Relaxed structures: Pnma Pt2Ge3(100) on P63mc CdS(10-10)

4 cells of Pt2Ge3(100) on 3 of CdS(10-10), with [010] along [0001]; the film is strained by +0.3% and −1.6% in the plane and +0.8% along its normal. The learned potential PET-MAD placed the film on the substrate, for up to three pairs of terminations. DFT then relaxed up to 6 Å on each side of the interface, with the rest of the substrate held and the rest of the film rigid, and the same atoms of each slab alone.

The strained slab of Pnma Pt2Ge3(100) alone (48 Ge and 32 Pt atoms), relaxed in r2SCAN+rVV10:
80
Lattice="0 6.7608 0 -12.4477 0 0 0 0 28.8" pbc="T T F"
Pt -8.072 0.857 6.747
Pt -1.85 4.254 6.747
Pt -2.02 0.854 6.787
Pt -8.243 4.248 6.786
Ge -10.39 0.862 7.28
Ge -4.168 4.245 7.278
Ge -4.257 0.862 7.599
Ge -10.48 4.245 7.599
Ge -0.986 2.527 8.136
Ge -7.209 2.58 8.14
Ge -7.206 5.906 8.148
Ge -0.982 5.961 8.152
Pt -11.175 2.375 9.145
Pt -4.95 2.731 9.146
Pt -4.948 5.754 9.149
Pt -11.171 6.113 9.149
Ge -8.816 2.529 10.071
Ge -2.591 2.579 10.069
Ge -2.591 5.91 10.077
Ge -8.814 5.959 10.075
Ge -5.821 0.863 10.685
Ge -12.045 4.242 10.685
Ge -12.13 0.864 10.891
Ge -5.907 4.242 10.891
Pt -8.103 0.866 11.84
Pt -1.954 0.868 11.844
Pt -8.178 4.242 11.844
Pt -1.879 4.242 11.84
Pt -10.57 2.552 12.056
Pt -4.346 2.552 12.056
Pt -10.57 5.933 12.056
Pt -4.346 5.933 12.056
Ge -6.614 2.555 13.109
Ge -0.39 2.555 13.109
Ge -6.614 5.935 13.109
Ge -0.39 5.935 13.109
Ge -9.889 0.851 13.8
Ge -3.665 0.851 13.8
Ge -9.889 4.232 13.8
Ge -3.665 4.232 13.8
Pt -7.527 0.872 14.758
Pt -1.303 0.872 14.758
Pt -7.527 4.252 14.758
Pt -1.303 4.252 14.758
Ge -11.458 0.888 15.749
Ge -5.234 0.888 15.749
Ge -11.458 4.269 15.749
Ge -5.234 4.269 15.749
Ge -8.348 2.574 16.392
Ge -2.125 2.574 16.392
Ge -8.348 5.954 16.392
Ge -2.125 5.954 16.392
Pt -10.638 2.574 17.363
Pt -4.415 2.574 17.363
Pt -10.638 5.954 17.363
Pt -4.415 5.954 17.363
Ge -6.778 2.572 18.348
Ge -0.554 2.572 18.348
Ge -6.778 5.952 18.348
Ge -0.554 5.952 18.348
Ge -9.729 0.884 19.065
Ge -3.505 0.884 19.065
Ge -9.729 4.265 19.065
Ge -3.505 4.265 19.065
Pt -7.481 0.883 20.12
Pt -1.257 0.883 20.12
Pt -7.481 4.263 20.12
Pt -1.257 4.263 20.12
Pt -11.271 2.572 20.244
Pt -5.047 2.572 20.244
Pt -11.271 5.952 20.244
Pt -5.047 5.952 20.244
Ge -8.934 2.577 21.384
Ge -2.711 2.577 21.384
Ge -8.934 5.957 21.384
Ge -2.711 5.957 21.384
Ge -11.97 0.885 22.025
Ge -5.747 0.885 22.025
Ge -11.97 4.265 22.025
Ge -5.747 4.265 22.025

The interface (36 Cd, 48 Ge, 32 Pt and 36 S atoms), relaxed in r2SCAN+rVV10:
152
Lattice="0 6.7608 0 -12.4477 0 0 0 0 50.4" pbc="T T F"
S -10.373 4.019 6.914
S -6.224 4.019 6.914
S -2.075 4.019 6.914
Cd -10.37 6.305 7.666
Cd -6.221 6.305 7.666
Cd -2.071 6.305 7.666
Cd -8.298 3.365 8.154
Cd -4.149 3.365 8.154
Cd 0 3.365 8.154
S -12.446 0.775 8.303
S -8.297 0.775 8.303
S -4.147 0.775 8.303
S -8.298 4.176 10.62
S -4.149 4.176 10.62
S 0 4.176 10.62
Cd -8.298 6.713 10.722
Cd -4.149 6.713 10.722
Cd 0 6.713 10.722
S -10.373 0.842 11.846
S -6.224 0.842 11.846
S -2.075 0.842 11.846
Cd -10.373 3.383 11.846
Cd -6.224 3.383 11.846
Cd -2.075 3.383 11.846
Cd -10.373 0.003 14.242
Cd -6.224 0.003 14.242
Cd -2.075 0.003 14.242
S -10.373 4.223 14.242
S -6.224 4.223 14.242
S -2.075 4.223 14.242
S -8.299 0.842 15.44
S -4.149 0.842 15.44
S 0 0.842 15.44
Cd -8.299 3.383 15.44
Cd -4.149 3.383 15.44
Cd 0 3.383 15.44
Cd -8.299 0.003 17.835
Cd -4.149 0.003 17.835
Cd 0 0.003 17.835
S -8.299 4.223 17.835
S -4.149 4.223 17.835
S 0 4.223 17.835
S -10.373 0.842 19.033
S -6.224 0.842 19.033
S -2.075 0.842 19.033
Cd -10.373 3.383 19.033
Cd -6.224 3.383 19.033
Cd -2.075 3.383 19.033
Cd -10.373 0.003 21.428
Cd -6.224 0.003 21.428
Cd -2.075 0.003 21.428
S -10.373 4.223 21.428
S -6.224 4.223 21.428
S -2.075 4.223 21.428
Cd -8.302 3.23 22.501
Cd -12.445 3.32 22.513
Cd -4.152 3.34 22.507
S -4.144 0.821 22.657
S -0.022 0.793 22.651
S -8.303 0.773 22.781
S -4.055 4.243 24.849
S -8.375 4.545 24.795
S -0.134 4.115 24.889
Cd -4.177 0.007 25.035
Cd -0.264 6.61 24.971
Cd -6.294 3.835 25.952
Cd -10.314 3.645 26.062
Cd -2.129 3.259 26.204
Cd -8.466 6.728 26.163
S -10.884 1.134 26.308
S -6.12 1.255 26.297
S -2.182 0.547 26.489
Ge -11.396 4.781 28.232
Ge -5.506 4.828 28.286
Ge -11.594 1.375 28.49
Ge -5.594 1.409 28.528
Ge -8.583 3.2 28.744
Ge -2.241 3.275 28.797
Ge -8.548 6.488 28.86
Ge -2.356 6.579 28.861
Pt -12.41 3.264 29.919
Pt -0.046 6.32 29.85
Pt -6.258 3.246 30.015
Pt -6.24 6.384 30.036
Pt -3.64 1.583 30.059
Pt -3.73 4.812 30.11
Pt -9.87 1.476 30.197
Pt -9.959 4.854 30.249
Ge -1.394 1.466 31.099
Ge -7.664 1.45 31.203
Ge -7.797 4.816 31.342
Ge -1.539 4.796 31.312
Ge -4.416 3.158 31.927
Ge -4.389 6.587 31.88
Ge -10.647 3.133 31.961
Ge -10.651 6.556 31.955
Pt -0.554 6.581 32.837
Pt -6.758 3.131 32.892
Pt -0.553 3.083 32.867
Pt -6.757 6.545 32.884
Ge -9.051 3.151 33.861
Ge -2.827 3.151 33.861
Ge -9.051 6.532 33.861
Ge -2.827 6.532 33.861
Ge -12.158 1.458 34.498
Ge -5.934 1.458 34.498
Ge -12.158 4.839 34.498
Ge -5.934 4.839 34.498
Pt -9.867 1.446 35.495
Pt -3.643 1.446 35.495
Pt -9.867 4.826 35.495
Pt -3.643 4.826 35.495
Ge -7.503 1.425 36.45
Ge -1.28 1.425 36.45
Ge -7.503 4.805 36.45
Ge -1.28 4.805 36.45
Ge -10.78 3.127 37.144
Ge -4.556 3.127 37.144
Ge -10.78 6.508 37.144
Ge -4.556 6.508 37.144
Pt -6.824 3.124 38.197
Pt -0.6 3.124 38.197
Pt -6.824 6.505 38.197
Pt -0.6 6.505 38.197
Pt -9.269 1.445 38.418
Pt -3.046 1.445 38.418
Pt -9.269 4.826 38.418
Pt -3.046 4.826 38.418
Ge -11.545 1.437 39.454
Ge -5.321 1.437 39.454
Ge -11.545 4.818 39.454
Ge -5.321 4.818 39.454
Ge -8.577 3.136 40.159
Ge -2.353 3.136 40.159
Ge -8.577 6.516 40.159
Ge -2.353 6.516 40.159
Pt -6.223 3.132 41.127
Pt 0.001 3.132 41.127
Pt -6.223 6.512 41.127
Pt 0.001 6.512 41.127
Ge -10.16 3.126 42.088
Ge -3.936 3.126 42.088
Ge -10.16 6.506 42.088
Ge -3.936 6.506 42.088
Ge -6.929 1.441 42.844
Ge -0.705 1.441 42.844
Ge -6.929 4.822 42.844
Ge -0.705 4.822 42.844
Pt -9.232 1.436 43.47
Pt -3.008 1.436 43.47
Pt -9.232 4.816 43.47
Pt -3.008 4.816 43.47

The strained slab of Pnma Pt2Ge3(100) alone (48 Ge and 32 Pt atoms), relaxed in r2SCAN+rVV10:
80
Lattice="0 6.7608 0 -12.4477 0 0 0 0 28.8" pbc="T T F"
Ge -11.871 1.537 6.747
Ge -5.647 1.537 6.747
Ge -11.871 4.917 6.747
Ge -5.647 4.917 6.747
Ge -8.661 3.226 7.518
Ge -2.437 3.226 7.518
Ge -8.661 6.607 7.518
Ge -2.437 6.607 7.518
Pt -6.279 3.227 8.537
Pt -0.055 3.227 8.537
Pt -6.279 6.607 8.537
Pt -0.055 6.607 8.537
Pt -10.117 1.536 8.696
Pt -3.893 1.536 8.696
Pt -10.117 4.917 8.696
Pt -3.893 4.917 8.696
Ge -7.831 1.537 9.761
Ge -1.607 1.537 9.761
Ge -7.831 4.917 9.761
Ge -1.607 4.917 9.761
Ge -10.834 3.227 10.479
Ge -4.61 3.227 10.479
Ge -10.834 6.607 10.479
Ge -4.61 6.607 10.479
Pt -6.949 3.228 11.446
Pt -0.725 3.228 11.446
Pt -6.949 6.608 11.446
Pt -0.725 6.608 11.446
Ge -9.224 3.233 12.413
Ge -3 3.233 12.413
Ge -9.224 6.614 12.413
Ge -3 6.614 12.413
Ge -12.33 1.54 13.05
Ge -6.106 1.54 13.05
Ge -12.33 4.921 13.05
Ge -6.106 4.921 13.05
Pt -10.04 1.528 14.047
Pt -3.816 1.528 14.047
Pt -10.04 4.908 14.047
Pt -3.816 4.908 14.047
Ge -7.676 1.507 15.002
Ge -1.452 1.507 15.002
Ge -7.676 4.887 15.002
Ge -1.452 4.887 15.002
Ge -10.953 3.209 15.696
Ge -4.729 3.209 15.696
Ge -10.953 6.59 15.696
Ge -4.729 6.59 15.696
Pt -6.997 3.206 16.748
Pt -0.773 3.206 16.748
Pt -6.997 6.587 16.748
Pt -0.773 6.587 16.748
Pt -9.442 1.527 16.97
Pt -3.218 1.527 16.97
Pt -9.442 4.908 16.97
Pt -3.218 4.908 16.97
Ge -11.717 1.519 18.006
Ge -5.494 1.519 18.006
Ge -11.717 4.9 18.006
Ge -5.494 4.9 18.006
Ge -8.75 3.218 18.71
Ge -2.526 3.218 18.71
Ge -8.75 6.598 18.71
Ge -2.526 6.598 18.71
Pt -6.396 3.214 19.678
Pt -0.172 3.214 19.678
Pt -6.396 6.594 19.678
Pt -0.172 6.594 19.678
Ge -10.333 3.208 20.639
Ge -4.109 3.208 20.639
Ge -10.333 6.588 20.639
Ge -4.109 6.588 20.639
Ge -7.101 1.523 21.396
Ge -0.878 1.523 21.396
Ge -7.101 4.904 21.396
Ge -0.878 4.904 21.396
Pt -9.405 1.518 22.021
Pt -3.181 1.518 22.021
Pt -9.405 4.898 22.021
Pt -3.181 4.898 22.021
